Relaxed surfaces of Y3Pt5Cu2 (P4/mbm)

Miller indices refer to the conventional cell with roughly a = 9.6 Å, c = 4.0 Å. A slab's termination, or an adsorbate's site, needn't be the most stable one. Unless it was free, the lattice is the bulk crystal's, which may come from another functional.

A (311) slab (16 Cu, 40 Pt and 24 Y atoms), relaxed in r2SCAN:
80
Lattice="10.3245 0 0 -4.4803 14.487 0 0 0 24.8791" pbc="T T F"
Cu 0.206 5.894 7.978
Pt 5.541 0.349 8.154
Cu 5.447 13.748 8.537
Y -1.711 10.483 8.626
Y 2.777 12.68 8.645
Y 2.811 1.19 8.713
Cu 6.155 2.795 8.664
Pt 1.41 3.816 8.656
Pt 8.061 1.083 8.846
Pt -2.025 6.993 8.84
Y 5.731 8.353 8.81
Pt 0.576 8.211 8.901
Pt 5.862 11.303 8.95
Y 8.811 3.939 9.211
Pt 6.048 5.42 9.167
Pt 3.066 9.247 9.302
Cu 0.98 10.65 9.309
Y 2.806 6.23 9.409
Pt -0.327 12.913 9.39
Pt 0.287 1.21 10.066
Pt 4.067 3.345 10.068
Pt -0.004 6.092 10.64
Cu -1.108 8.446 10.704
Y -3.108 13.056 10.768
Y 5.738 0.842 10.859
Pt 4.208 13.785 10.941
Pt 6.992 9.606 11.107
Cu 8.418 1.854 11.21
Pt 6.571 3.638 11.199
Cu 4.744 5.441 11.315
Pt -0.802 10.901 11.269
Y 4.371 10.914 11.339
Pt 1.738 12.126 11.322
Y 1.43 3.659 11.364
Pt 4.519 7.98 11.42
Pt 2.81 1.113 11.635
Y 7.317 6.644 11.559
Y 1.46 8.972 11.691
Cu -0.448 13.333 11.918
Pt 9.084 3.992 12.407
Pt 2.604 6.101 12.472
Cu -2.668 11.247 12.961
Y -0.096 1.121 13.188
Pt -1.446 8.98 13.244
Y 4.372 3.449 13.32
Pt 7.169 2.113 13.459
Y -0.066 6.434 13.516
Y 2.837 13.666 13.54
Cu 6.944 4.653 13.564
Pt 5.47 12.455 13.557
Pt -2.315 13.679 13.61
Pt 5.118 6.455 13.68
Cu 3.27 8.239 13.669
Pt 4.697 0.487 13.773
Pt 3 10.795 13.938
Y 5.95 9.251 14.02
Y -0.009 11.524 14.111
Cu 2.472 1.647 14.175
Pt 1.368 4.001 14.239
Pt 7.621 6.748 14.811
Pt 1.077 8.883 14.814
Y 8.883 3.863 15.47
Pt -2.79 11.667 15.489
Pt 8.623 0.846 15.577
Cu -4.096 13.93 15.57
Pt 5.641 4.673 15.712
Y 2.878 6.154 15.668
Pt 1.346 13.277 15.929
Pt 0.788 1.882 15.979
Pt 3.389 3.1 16.039
Pt 3.627 9.01 16.033
Y 5.958 1.74 16.069
Pt -0.046 6.277 16.223
Cu 5.533 7.298 16.215
Y -1.447 8.903 16.167
Y 4.431 11.9 16.234
Cu 1.762 10.832 16.342
Y -1.405 14.097 16.253
Pt 6.147 9.744 16.726
Cu 1.158 4.199 16.902

A (311) slab with CO added as an adsorbate (1 C, 16 Cu, 1 O, 40 Pt and 24 Y atoms), relaxed in r2SCAN with the first 55 atoms held:
82
Lattice="10.3245 0 0 -4.4803 14.487 0 0 0 24.8791" pbc="T T F"
Cu 0.206 5.894 6.728
Pt 5.541 0.349 6.904
Cu 5.447 13.748 7.287
Cu 6.155 2.795 7.414
Pt 1.41 3.816 7.406
Y -1.711 10.483 7.376
Y 2.777 12.68 7.395
Y 2.811 1.19 7.463
Pt 8.061 1.083 7.596
Pt -2.025 6.993 7.59
Y 5.731 8.353 7.56
Pt 0.576 8.211 7.651
Pt 5.862 11.303 7.7
Pt 6.048 5.42 7.917
Y 8.811 3.939 7.961
Pt 3.066 9.247 8.052
Cu 0.98 10.65 8.059
Pt -0.327 12.913 8.14
Y 2.806 6.23 8.159
Pt 0.287 1.21 8.816
Pt 4.067 3.345 8.818
Pt -0.004 6.092 9.39
Cu -1.108 8.446 9.454
Y -3.108 13.056 9.518
Y 5.738 0.842 9.609
Pt 4.208 13.785 9.691
Pt 6.571 3.638 9.949
Pt 6.992 9.606 9.857
Cu 8.418 1.854 9.96
Pt -0.802 10.901 10.019
Y 1.43 3.659 10.114
Cu 4.744 5.441 10.065
Y 4.371 10.914 10.089
Pt 1.738 12.126 10.072
Pt 4.519 7.98 10.17
Y 7.317 6.644 10.309
Pt 2.81 1.113 10.385
Y 1.46 8.972 10.441
Cu -0.448 13.333 10.668
Pt 9.084 3.992 11.157
Pt 2.604 6.101 11.222
Cu -2.668 11.247 11.711
Y -0.096 1.121 11.938
Pt -1.446 8.98 11.994
Y 4.372 3.449 12.07
Pt 7.169 2.113 12.209
Cu 6.944 4.653 12.314
Y -0.066 6.434 12.266
Pt 5.47 12.455 12.307
Y 2.837 13.666 12.29
Pt 5.118 6.455 12.43
Cu 3.27 8.239 12.419
Pt -2.315 13.679 12.36
Pt 4.697 0.487 12.523
Pt 3 10.795 12.688
Y 5.948 9.254 12.777
Y 0.013 11.499 12.827
Cu 2.518 1.63 13.022
Pt 1.359 3.978 12.964
Pt 7.6 6.761 13.586
Pt 1.072 8.866 13.557
Y 8.878 3.84 14.208
Pt -2.782 11.654 14.232
Pt 8.681 0.766 14.335
Cu -4.02 13.938 14.336
Y 2.819 6.226 14.4
Pt 5.7 4.785 14.538
Pt 0.767 1.936 14.739
Pt 1.381 13.189 14.68
Pt 3.627 9.033 14.781
Y 6.082 1.54 14.853
Pt 3.311 3.249 14.873
Y -1.457 8.936 14.927
Pt -0.11 6.317 14.967
Cu 5.522 7.344 14.996
Y 4.4 11.953 14.984
Y -1.351 13.956 15.015
Cu 1.732 10.765 15.128
Pt 6.126 9.784 15.486
Cu 1.083 4.267 15.667
C 4.968 3.571 15.913
O 5.512 2.845 16.756

A (311) slab with CO added as an adsorbate (1 C, 16 Cu, 1 O, 40 Pt and 24 Y atoms), relaxed in r2SCAN with the first 55 atoms held:
82
Lattice="10.3245 0 0 -4.4803 14.487 0 0 0 24.8791" pbc="T T F"
Cu 0.206 5.894 6.728
Pt 5.541 0.349 6.904
Cu 5.447 13.748 7.287
Cu 6.155 2.795 7.414
Pt 1.41 3.816 7.406
Y -1.711 10.483 7.376
Y 2.777 12.68 7.395
Y 2.811 1.19 7.463
Pt 8.061 1.083 7.596
Pt -2.025 6.993 7.59
Y 5.731 8.353 7.56
Pt 0.576 8.211 7.651
Pt 5.862 11.303 7.7
Pt 6.048 5.42 7.917
Y 8.811 3.939 7.961
Pt 3.066 9.247 8.052
Cu 0.98 10.65 8.059
Pt -0.327 12.913 8.14
Y 2.806 6.23 8.159
Pt 0.287 1.21 8.816
Pt 4.067 3.345 8.818
Pt -0.004 6.092 9.39
Cu -1.108 8.446 9.454
Y -3.108 13.056 9.518
Y 5.738 0.842 9.609
Pt 4.208 13.785 9.691
Pt 6.571 3.638 9.949
Pt 6.992 9.606 9.857
Cu 8.418 1.854 9.96
Pt -0.802 10.901 10.019
Y 1.43 3.659 10.114
Cu 4.744 5.441 10.065
Y 4.371 10.914 10.089
Pt 1.738 12.126 10.072
Pt 4.519 7.98 10.17
Y 7.317 6.644 10.309
Pt 2.81 1.113 10.385
Y 1.46 8.972 10.441
Cu -0.448 13.333 10.668
Pt 9.084 3.992 11.157
Pt 2.604 6.101 11.222
Cu -2.668 11.247 11.711
Y -0.096 1.121 11.938
Pt -1.446 8.98 11.994
Y 4.372 3.449 12.07
Pt 7.169 2.113 12.209
Cu 6.944 4.653 12.314
Y -0.066 6.434 12.266
Pt 5.47 12.455 12.307
Y 2.837 13.666 12.29
Pt 5.118 6.455 12.43
Cu 3.27 8.239 12.419
Pt -2.315 13.679 12.36
Pt 4.697 0.487 12.523
Pt 3 10.795 12.688
Y 5.94 9.274 12.778
Cu 2.47 1.646 12.918
Y -0.001 11.529 12.857
Pt 1.385 4.017 12.977
Pt 7.636 6.826 13.515
Pt 1.081 8.884 13.571
Y 8.922 3.859 14.206
Pt -2.77 11.682 14.235
Pt 8.633 0.839 14.335
Cu -4.078 13.939 14.319
Y 2.902 6.175 14.406
Pt 5.841 4.867 14.61
Pt 0.791 1.899 14.723
Pt 3.395 3.099 14.747
Pt 1.366 13.29 14.68
Y 5.972 1.75 14.786
Pt 3.628 9.058 14.783
Y -1.445 8.932 14.923
Pt -0.014 6.312 14.969
Cu 5.547 7.401 14.985
Y 4.401 11.947 14.992
Y -1.382 14.097 15.005
Cu 1.741 10.841 15.097
Pt 6.144 9.818 15.494
Cu 1.168 4.221 15.635
C 6.107 4.406 16.389
O 6.217 4.116 17.506

A (311) slab (16 Cu, 40 Pt and 24 Y atoms), relaxed in HSE06+D4 with the first 55 atoms held:
80
Lattice="10.3245 0 0 -4.4803 14.487 0 0 0 24.8791" pbc="T T F"
Cu 0.206 5.894 6.728
Pt 5.541 0.349 6.904
Cu 5.447 13.748 7.287
Cu 6.155 2.795 7.414
Pt 1.41 3.816 7.406
Y -1.711 10.483 7.376
Y 2.777 12.68 7.395
Y 2.811 1.19 7.463
Pt 8.061 1.083 7.596
Pt -2.025 6.993 7.59
Y 5.731 8.353 7.56
Pt 0.576 8.211 7.651
Pt 5.862 11.303 7.7
Pt 6.048 5.42 7.917
Y 8.811 3.939 7.961
Pt 3.066 9.247 8.052
Cu 0.98 10.65 8.059
Pt -0.327 12.913 8.14
Y 2.806 6.23 8.159
Pt 0.287 1.21 8.816
Pt 4.067 3.345 8.818
Pt -0.004 6.092 9.39
Cu -1.108 8.446 9.454
Y -3.108 13.056 9.518
Y 5.738 0.842 9.609
Pt 4.208 13.785 9.691
Pt 6.571 3.638 9.949
Pt 6.992 9.606 9.857
Cu 8.418 1.854 9.96
Pt -0.802 10.901 10.019
Y 1.43 3.659 10.114
Cu 4.744 5.441 10.065
Y 4.371 10.914 10.089
Pt 1.738 12.126 10.072
Pt 4.519 7.98 10.17
Y 7.317 6.644 10.309
Pt 2.81 1.113 10.385
Y 1.46 8.972 10.441
Cu -0.448 13.333 10.668
Pt 9.084 3.992 11.157
Pt 2.604 6.101 11.222
Cu -2.668 11.247 11.711
Y -0.096 1.121 11.938
Pt -1.446 8.98 11.994
Y 4.372 3.449 12.07
Pt 7.169 2.113 12.209
Cu 6.944 4.653 12.314
Y -0.066 6.434 12.266
Pt 5.47 12.455 12.307
Y 2.837 13.666 12.29
Pt 5.118 6.455 12.43
Cu 3.27 8.239 12.419
Pt -2.315 13.679 12.36
Pt 4.697 0.487 12.523
Pt 3 10.795 12.688
Y 5.951 9.236 12.737
Y -0.009 11.527 12.824
Cu 2.453 1.661 12.863
Pt 1.38 4.033 12.962
Pt 7.631 6.785 13.49
Pt 1.053 8.884 13.491
Y 8.922 3.83 14.152
Pt -2.762 11.654 14.215
Pt 8.613 0.842 14.284
Cu -4.106 13.906 14.326
Pt 5.596 4.635 14.429
Y 2.877 6.143 14.355
Pt 1.34 13.271 14.63
Pt 0.775 1.878 14.675
Y 5.965 1.727 14.789
Pt 3.395 3.03 14.755
Pt 3.622 8.989 14.765
Pt -0.082 6.267 14.938
Y -1.444 8.926 14.872
Y 4.43 11.842 14.939
Y -1.394 14.131 14.948
Cu 5.54 7.263 14.967
Cu 1.71 10.799 15.102
Pt 6.153 9.733 15.432
Cu 1.182 4.197 15.643

A (311) slab with CO added as an adsorbate (1 C, 16 Cu, 1 O, 40 Pt and 24 Y atoms), relaxed in HSE06+D4 with the first 55 atoms held:
82
Lattice="10.3245 0 0 -4.4803 14.487 0 0 0 24.8791" pbc="T T F"
Cu 0.206 5.894 6.728
Pt 5.541 0.349 6.904
Cu 5.447 13.748 7.287
Cu 6.155 2.795 7.414
Pt 1.41 3.816 7.406
Y -1.711 10.483 7.376
Y 2.777 12.68 7.395
Y 2.811 1.19 7.463
Pt 8.061 1.083 7.596
Pt -2.025 6.993 7.59
Y 5.731 8.353 7.56
Pt 0.576 8.211 7.651
Pt 5.862 11.303 7.7
Pt 6.048 5.42 7.917
Y 8.811 3.939 7.961
Pt 3.066 9.247 8.052
Cu 0.98 10.65 8.059
Pt -0.327 12.913 8.14
Y 2.806 6.23 8.159
Pt 0.287 1.21 8.816
Pt 4.067 3.345 8.818
Pt -0.004 6.092 9.39
Cu -1.108 8.446 9.454
Y -3.108 13.056 9.518
Y 5.738 0.842 9.609
Pt 4.208 13.785 9.691
Pt 6.571 3.638 9.949
Pt 6.992 9.606 9.857
Cu 8.418 1.854 9.96
Pt -0.802 10.901 10.019
Y 1.43 3.659 10.114
Cu 4.744 5.441 10.065
Y 4.371 10.914 10.089
Pt 1.738 12.126 10.072
Pt 4.519 7.98 10.17
Y 7.317 6.644 10.309
Pt 2.81 1.113 10.385
Y 1.46 8.972 10.441
Cu -0.448 13.333 10.668
Pt 9.084 3.992 11.157
Pt 2.604 6.101 11.222
Cu -2.668 11.247 11.711
Y -0.096 1.121 11.938
Pt -1.446 8.98 11.994
Y 4.372 3.449 12.07
Pt 7.169 2.113 12.209
Cu 6.944 4.653 12.314
Y -0.066 6.434 12.266
Pt 5.47 12.455 12.307
Y 2.837 13.666 12.29
Pt 5.118 6.455 12.43
Cu 3.27 8.239 12.419
Pt -2.315 13.679 12.36
Pt 4.697 0.487 12.523
Pt 3 10.795 12.688
Y 5.949 9.24 12.747
Y 0.022 11.492 12.784
Pt 1.368 4.01 12.933
Cu 2.513 1.636 12.985
Pt 7.602 6.779 13.531
Pt 1.049 8.867 13.497
Y 8.911 3.817 14.16
Pt -2.763 11.64 14.203
Pt 8.671 0.736 14.296
Y 2.818 6.219 14.346
Cu -4.013 13.928 14.343
Pt 5.675 4.759 14.506
Pt 1.397 13.185 14.626
Pt 0.742 1.956 14.682
Y 6.098 1.523 14.815
Pt 3.328 3.254 14.816
Pt 3.618 9.019 14.763
Pt -0.148 6.32 14.933
Y -1.463 8.944 14.884
Y 4.401 11.91 14.94
Cu 5.521 7.317 14.999
Y -1.326 13.929 14.964
Cu 1.682 10.738 15.145
Pt 6.13 9.774 15.443
Cu 1.097 4.281 15.675
C 4.971 3.529 15.863
O 5.519 2.835 16.713

A (100) slab (8 Cu, 20 Pt and 12 Y atoms), relaxed in r2SCAN:
40
Lattice="3.9267 0 0 0 9.5487 0 0 0 33.7277" pbc="T T F"
Pt 1.963 8.461 7.729
Y 0 6.482 8.098
Cu 0 3.525 8.54
Y 0 0.115 9.531
Pt 1.963 2.222 9.514
Pt 1.963 4.897 9.464
Pt 1.963 7.549 10.459
Cu 0 5.898 10.8
Y 0 3.151 11.451
Pt 1.963 0.609 11.763
Pt 1.963 5.412 12.375
Y 0 7.917 12.733
Cu 0 1.128 13.349
Pt 1.963 2.715 13.797
Y 0 4.814 14.481
Pt 1.963 9.538 14.484
Pt 1.963 6.833 15.194
Cu 0 8.414 15.602
Y 0 1.69 16.128
Pt 1.963 4.109 16.521
Pt 1.963 8.883 17.207
Y 0 6.465 17.6
Cu 0 3.64 18.126
Pt 1.963 2.059 18.534
Y 0 0.04 19.247
Pt 1.963 4.764 19.244
Pt 1.963 7.49 19.931
Cu 0 5.903 20.378
Y 0 3.142 20.995
Pt 1.963 0.637 21.352
Pt 1.963 5.384 21.964
Y 0 7.925 22.276
Cu 0 1.124 22.928
Pt 1.963 2.775 23.269
Y 0 4.889 24.197
Pt 1.963 6.996 24.214
Pt 1.963 0.122 24.264
Cu 0 8.299 25.187
Y 0 1.707 25.63
Pt 1.963 3.687 25.999

A (311) slab (20 Cu, 50 Pt and 30 Y atoms), relaxed in r2SCAN:
100
Lattice="10.3245 0 0 -4.4803 14.487 0 0 0 27.2728" pbc="T T F"
Cu 0.261 5.863 8.011
Pt 5.56 0.379 8.174
Pt 1.442 3.775 8.636
Y -1.694 10.67 8.568
Cu 5.454 13.756 8.558
Cu 6.178 2.805 8.691
Y 2.771 12.713 8.658
Y 2.823 1.155 8.758
Pt -2.003 6.835 8.843
Pt 0.615 8.206 8.843
Y 5.781 8.359 8.829
Pt 8.077 1.075 8.863
Pt 5.886 11.319 8.928
Y 8.83 3.944 9.223
Pt 6.039 5.397 9.165
Pt 3.088 9.206 9.27
Cu 1.01 10.639 9.335
Y 2.851 6.223 9.386
Pt -0.284 12.927 9.383
Pt 0.303 1.207 10.087
Pt 4.076 3.318 10.116
Cu -1.17 8.516 10.505
Pt 0.067 6.198 10.694
Y -3.155 13.047 10.836
Y 5.768 0.833 10.906
Pt 4.211 13.796 10.996
Pt 6.984 9.654 11.097
Cu 8.44 1.885 11.202
Pt 6.591 3.643 11.227
Pt -0.799 10.913 11.248
Y 1.397 3.682 11.326
Cu 4.767 5.444 11.304
Y 4.34 10.901 11.268
Pt 4.542 7.986 11.414
Pt 1.728 12.139 11.366
Y 7.354 6.65 11.59
Pt 2.806 1.146 11.703
Y 1.428 8.916 11.679
Cu -0.489 13.357 11.874
Pt 2.586 6.105 12.426
Pt -1.234 4.005 12.459
Cu -2.602 11.213 13.026
Pt -1.431 8.914 13.076
Y -0.125 1.169 13.192
Y 4.285 3.474 13.277
Pt 7.23 2.075 13.46
Pt 5.499 12.408 13.488
Cu 6.884 4.604 13.594
Y -0.065 6.412 13.636
Pt 5.098 6.412 13.636
Pt -2.305 13.656 13.636
Y 2.857 13.656 13.636
Cu 3.311 8.22 13.678
Pt 4.696 0.417 13.785
Pt 2.965 10.75 13.813
Y 5.91 9.35 13.995
Y -0.005 11.655 14.08
Cu 2.472 1.612 14.247
Pt 1.301 3.911 14.197
Pt 7.609 6.719 14.846
Pt 1.104 8.819 14.813
Cu -4.121 13.955 15.399
Y 8.767 3.908 15.594
Pt -2.936 11.678 15.57
Y 2.841 6.174 15.683
Pt 8.467 0.685 15.907
Pt 5.653 4.838 15.859
Y -1.527 9.142 15.947
Pt 0.67 1.911 16.025
Y 5.855 1.923 16.005
Cu 5.428 7.38 15.969
Pt 3.604 9.181 16.046
Cu 1.755 10.939 16.07
Pt 3.211 3.17 16.175
Pt 1.504 13.515 16.277
Y 4.427 11.991 16.367
Y -1.455 14.264 16.437
Pt -0.197 6.626 16.578
Cu 1.041 4.308 16.767
Pt 6.119 9.506 17.157
Pt -0.433 11.617 17.186
Cu 9.185 2.185 17.937
Y 7.344 6.601 17.887
Pt -4.326 14.384 17.89
Pt 7.107 3.618 18.003
Pt 4.156 7.427 18.108
Y 1.365 8.88 18.05
Pt 4.309 1.505 18.345
Y 4.414 4.465 18.444
Pt -0.744 4.618 18.429
Pt 1.874 5.989 18.429
Pt 2.119 11.749 18.409
Y -2.952 11.669 18.515
Y 7.424 0.112 18.615
Pt -1.571 9.049 18.637
Cu 4.017 10.019 18.582
Y 1.565 2.154 18.705
Cu 0.261 13.555 18.714
Pt 4.635 12.445 19.098
Cu -0.391 6.961 19.262

A (110) slab (8 Cu, 20 Pt and 12 Y atoms), relaxed in r2SCAN with the first 17 atoms held:
40
Lattice="3.9267 0 0 0 13.5038 0 0 0 27.365" pbc="T T F"
Cu 0 10.128 11.364
Pt 1.963 0.965 11.524
Pt 1.963 5.787 11.524
Cu 0 1.777 12.963
Pt 1.963 3.376 12.963
Cu 0 4.975 12.963
Y 0 7.759 12.963
Pt 1.963 10.128 12.963
Y 0 12.497 12.963
Pt 1.963 0.965 14.402
Pt 1.963 5.787 14.402
Cu 0 10.128 14.562
Y 0 3.376 15.332
Pt 1.963 8.689 15.374
Pt 1.963 11.567 15.374
Y 0 0 16.339
Y 0 6.752 16.339
Cu 0 3.376 7.818
Pt 1.963 8.159 7.868
Pt 1.963 12.097 7.868
Y 0 10.128 8.557
Pt 1.963 2.049 8.925
Pt 1.963 4.703 8.925
Y 0 0.029 9.408
Y 0 6.723 9.408
Y 0 3.376 10.645
Pt 1.963 8.627 10.665
Pt 1.963 11.629 10.665
Pt 1.963 1.927 17.303
Pt 1.963 4.825 17.303
Y 0 10.128 17.329
Cu 0 3.376 18.076
Pt 1.963 7.469 18.543
Pt 1.963 12.787 18.543
Pt 1.963 10.128 19.394
Y 0 1.131 19.673
Pt 1.963 3.376 19.724
Y 0 5.621 19.673
Cu 0 8.604 19.755
Cu 0 11.651 19.755

A (210) slab (12 Cu, 30 Pt and 18 Y atoms), relaxed in r2SCAN with the first 24 atoms held:
60
Lattice="3.9267 0 0 0 21.3514 0 0 0 28.1261" pbc="T T F"
Cu 0 14.328 11.823
Pt 1.963 7.008 11.924
Pt 1.963 10.069 11.92
Cu 0 19.722 11.935
Y 0 16.969 12.703
Y 0 5.02 13.34
Pt 1.963 14.643 13.445
Pt 1.963 2.438 13.461
Y 0 8.541 13.453
Pt 1.963 19.216 13.453
Y 0 12.062 13.565
Y 0 0.113 14.202
Pt 1.963 7.012 14.985
Pt 1.963 10.073 14.981
Cu 0 18.711 14.97
Cu 0 2.753 15.082
Pt 1.963 17.089 15.285
Pt 1.963 4.27 15.588
Y 0 14.946 15.588
Pt 1.963 12.803 15.891
Cu 0 5.788 16.094
Pt 1.963 1.528 16.191
Cu 0 11.181 16.206
Pt 1.963 19.819 16.195
Pt 1.963 15.144 8.062
Pt 1.963 19.016 8.068
Y 0 4.187 8.623
Y 0 13.314 9.011
Y 0 17.076 9.082
Pt 1.963 6.337 9.164
Y 0 20.778 9.233
Pt 1.963 1.932 9.281
Pt 1.963 10.897 9.268
Y 0 8.628 9.616
Cu 0 5.979 10.718
Cu 0 11.217 10.833
Pt 1.963 15.621 10.8
Pt 1.963 18.542 10.783
Pt 1.963 4.298 11.092
Pt 1.963 12.82 11.316
Y 0 2.119 11.355
Pt 1.963 21.311 11.615
Y 0 8.449 16.913
Y 0 17.731 17.634
Pt 1.963 6.116 17.7
Y 0 3.588 17.795
Pt 1.963 10.824 17.875
Pt 1.963 14.996 17.873
Y 0 0.004 17.995
Y 0 12.908 18.385
Pt 1.963 19.495 18.903
Pt 1.963 1.861 19.029
Pt 1.963 8.435 19.105
Cu 0 10.039 19.347
Cu 0 15.527 19.523
Pt 1.963 16.999 19.73
Pt 1.963 4.407 19.877
Y 0 6.473 19.977
Cu 0 18.535 20.343
Cu 0 2.813 20.501

A (310) slab (16 Cu, 40 Pt and 24 Y atoms), relaxed in r2SCAN with the first 32 atoms held:
80
Lattice="3.9267 0 0 0 30.1955 0 0 0 28.3134" pbc="T T F"
Y 0 20.687 11.79
Y 0 15.707 11.949
Cu 0 12.873 12.32
Pt 1.963 6.894 12.396
Y 0 9.059 12.399
Pt 1.963 11.223 12.402
Y 0 24.156 12.399
Cu 0 5.245 12.479
Y 0 2.41 12.849
Y 0 27.626 13.009
Cu 0 18.197 13.194
Pt 1.963 0.003 13.255
Pt 1.963 13.797 13.689
Pt 1.963 22.427 13.7
Pt 1.963 4.529 13.909
Pt 1.963 19.627 13.909
Pt 1.963 16.828 14.118
Pt 1.963 25.457 14.129
Pt 1.963 9.056 14.564
Cu 0 21.058 14.624
Y 0 11.628 14.809
Y 0 6.649 14.969
Cu 0 3.814 15.34
Y 0 0 15.419
Pt 1.963 2.164 15.422
Y 0 15.098 15.419
Pt 1.963 28.031 15.416
Cu 0 26.381 15.498
Y 0 23.547 15.869
Y 0 18.567 16.028
Cu 0 9.138 16.213
Pt 1.963 21.14 16.274
Pt 1.963 1.258 7.996
Pt 1.963 22.962 8.088
Pt 1.963 5.066 8.539
Pt 1.963 27.172 8.619
Y 0 29.496 8.634
Y 0 24.849 8.741
Cu 0 21.759 9.092
Y 0 3.016 9.272
Y 0 18.111 9.316
Cu 0 14.372 9.367
Pt 1.963 20.246 9.656
Pt 1.963 15.962 9.829
Y 0 6.641 9.945
Y 0 11.34 9.918
Cu 0 27.202 10.228
Pt 1.963 9.062 10.323
Pt 1.963 13.358 10.653
Pt 1.963 22.858 10.718
Pt 1.963 1.362 10.784
Pt 1.963 28.699 10.92
Pt 1.963 4.246 11.172
Pt 1.963 25.872 11.157
Pt 1.963 18.149 11.527
Cu 0 30.123 11.535
Pt 1.963 4.85 16.648
Pt 1.963 13.414 16.714
Pt 1.963 10.554 16.894
Pt 1.963 7.733 17.032
Pt 1.963 25.778 17.105
Cu 0 12.024 17.567
Pt 1.963 16.166 17.608
Pt 1.963 29.932 17.692
Y 0 2.51 17.816
Y 0 27.789 17.898
Pt 1.963 23.232 18.031
Pt 1.963 18.951 18.052
Y 0 21.107 18.489
Cu 0 24.808 18.465
Y 0 6.104 18.629
Cu 0 17.449 18.681
Y 0 14.419 18.892
Y 0 9.825 19.208
Pt 1.963 12.157 19.206
Pt 1.963 4.122 19.285
Cu 0 0.076 19.374
Pt 1.963 1.525 19.778
Pt 1.963 7.894 19.819
Cu 0 2.974 20.585

A (201) slab (16 Cu, 40 Pt and 24 Y atoms), relaxed in r2SCAN:
80
Lattice="9.5487 0 0 0 12.3634 0 0 0 27.4309" pbc="T T F"
Y 0.166 0.486 7.78
Cu 1.234 5.537 8.105
Pt 0.392 3.221 8.21
Cu 3.519 11.538 8.161
Pt 4.261 9.155 8.292
Pt 7.446 1.604 8.939
Y 7.872 5.112 8.876
Pt 6.783 7.812 9.031
Y 6.284 11.17 8.955
Pt 4.757 1.195 9.218
Pt 9.544 7.434 9.199
Y 3.037 3.849 9.617
Pt 2.06 0.594 9.685
Pt 2.829 6.789 9.688
Cu 8.449 9.577 9.726
Y 1.784 9.982 9.719
Cu 5.877 3.349 9.815
Pt 5.342 5.786 10.389
Pt 8.938 11.948 10.385
Y 9.531 2.465 10.782
Pt 0.695 5.29 10.811
Y 4.786 8.647 10.868
Pt 4.106 11.472 10.974
Cu 3.567 1.652 11.379
Cu 1.221 7.779 11.359
Pt 7.463 4.298 11.69
Y 7.922 7.465 11.709
Pt 6.879 10.455 11.749
Y 6.388 1.213 11.753
Pt 4.775 3.737 12.167
Pt 0.022 9.903 12.175
Y 1.693 0.073 12.725
Pt 2.064 3.239 12.673
Y 3.086 6.222 12.694
Pt 2.722 9.408 12.694
Cu 5.882 5.908 12.914
Cu 8.469 12.093 12.929
Pt 8.858 2.172 13.544
Pt 5.5 8.354 13.575
Y 9.547 4.994 13.653
Y 4.772 11.164 13.777
Pt 4.084 1.623 13.887
Pt 0.726 7.804 13.856
Cu 3.695 4.066 14.502
Cu 1.108 10.251 14.517
Y 6.467 3.722 14.706
Pt 7.496 6.751 14.737
Y 7.861 9.937 14.737
Pt 6.838 0.557 14.758
Pt 0.001 0.058 15.264
Pt 4.797 6.255 15.256
Y 1.614 2.582 15.678
Pt 2.105 5.704 15.682
Y 3.148 8.694 15.722
Pt 2.689 11.86 15.741
Cu 8.342 2.143 16.052
Cu 5.995 8.38 16.071
Pt 8.88 4.687 16.457
Y 4.757 1.331 16.649
Y 0.011 7.512 16.563
Pt 5.47 10.869 16.62
Pt 4.164 4.211 17.046
Pt 0.568 10.373 17.042
Cu 1.102 0.446 17.616
Pt 6.834 3.202 17.746
Y 6.558 6.177 17.712
Cu 3.675 6.582 17.705
Pt 7.603 9.37 17.743
Y 7.811 12.31 17.814
Pt 9.532 2.6 18.213
Pt 4.769 8.725 18.232
Pt 2.009 8.347 18.4
Pt 2.672 2.191 18.492
Y 1.509 4.989 18.476
Y 3.098 11.047 18.555
Pt 9.035 7.004 19.139
Pt 5.167 0.574 19.221
Cu 8.293 4.621 19.27
Cu 6.009 10.622 19.326
Y 4.941 3.309 19.651

A (211) slab (16 Cu, 40 Pt and 24 Y atoms), relaxed in r2SCAN with the first 34 atoms held:
80
Lattice="10.3245 0 0 -2.9869 11.9971 0 0 0 26.342" pbc="T T F"
Pt 2.175 4.397 11.048
Y 7.338 4.397 11.048
Y -0.121 6.444 10.971
Y 4.472 2.35 11.124
Pt 2.58 11.415 11.253
Pt 4.693 5.571 11.456
Pt 7.226 7.288 11.458
Y 4.295 8.677 11.555
Cu 6.89 9.756 12.075
Cu 2.475 6.657 12.15
Pt 1.54 2.073 12.488
Pt 1.317 8.921 12.498
Y -0.065 11.495 12.493
Pt 5.098 11.495 12.493
Cu 0.383 4.336 12.835
Cu 6.292 1.237 12.911
Y 8.887 2.317 13.431
Pt 5.955 3.705 13.527
Pt 8.489 5.422 13.53
Pt -2.71 11.575 13.733
Pt 0.682 6.596 13.938
Y 5.844 6.596 13.938
Y -1.614 8.643 13.862
Y 2.978 4.549 14.014
Pt 4.074 1.617 14.143
Pt 3.199 7.77 14.346
Pt 5.733 9.487 14.349
Y 2.801 10.875 14.445
Cu 0.981 8.856 15.041
Cu 5.397 11.955 14.965
Y 1.429 1.697 15.383
Pt 6.591 1.697 15.383
Pt 0.046 4.271 15.378
Pt -0.176 11.119 15.389
Y -1.68 10.296 7.849
Pt 1.017 1.166 7.922
Pt 6.095 11.526 7.991
Y 8.734 2.364 8.085
Pt 3.65 2.148 8.246
Y 1.359 4.308 8.293
Pt 0.473 6.996 8.296
Y 5.815 0.307 8.443
Pt 6.122 3.173 8.735
Pt 8.754 5.132 8.722
Pt 4.099 8.971 8.679
Y 5.762 6.605 8.828
Cu -1.855 7.627 8.944
Cu 4.026 4.443 9.153
Pt 6.655 9.282 9.549
Pt 0.049 11.769 9.461
Pt 2.884 6.672 9.571
Y 1.412 9.289 9.638
Cu 1.933 2.071 10.027
Cu 4.759 10.981 9.999
Y -0.044 0.219 10.567
Pt 7.503 1.476 10.635
Pt -0.343 3.184 10.621
Pt -1.21 9.354 10.82
Cu -1.194 6.579 15.654
Cu 4.758 3.433 15.762
Pt 4.339 5.909 16.341
Pt 7.042 7.906 16.305
Y 7.411 4.453 16.418
Pt 9.067 1.806 16.558
Y 7.352 10.814 16.72
Y 1.408 6.618 16.858
Y 4.411 8.673 16.926
Pt -0.702 8.783 16.882
Pt 2.521 3.918 17.032
Pt 1.847 10.062 17.082
Pt 4.112 11.593 17.079
Y 4.348 0.999 17.307
Pt 1.429 0.985 17.978
Cu 6.992 2.061 18.032
Pt 5.135 3.711 18.138
Pt -1.174 6.081 18.05
Cu -0.385 10.834 18.228
Y 0.064 3.546 18.296
Cu 7.933 8.29 18.632
Cu 3.528 5.62 18.701
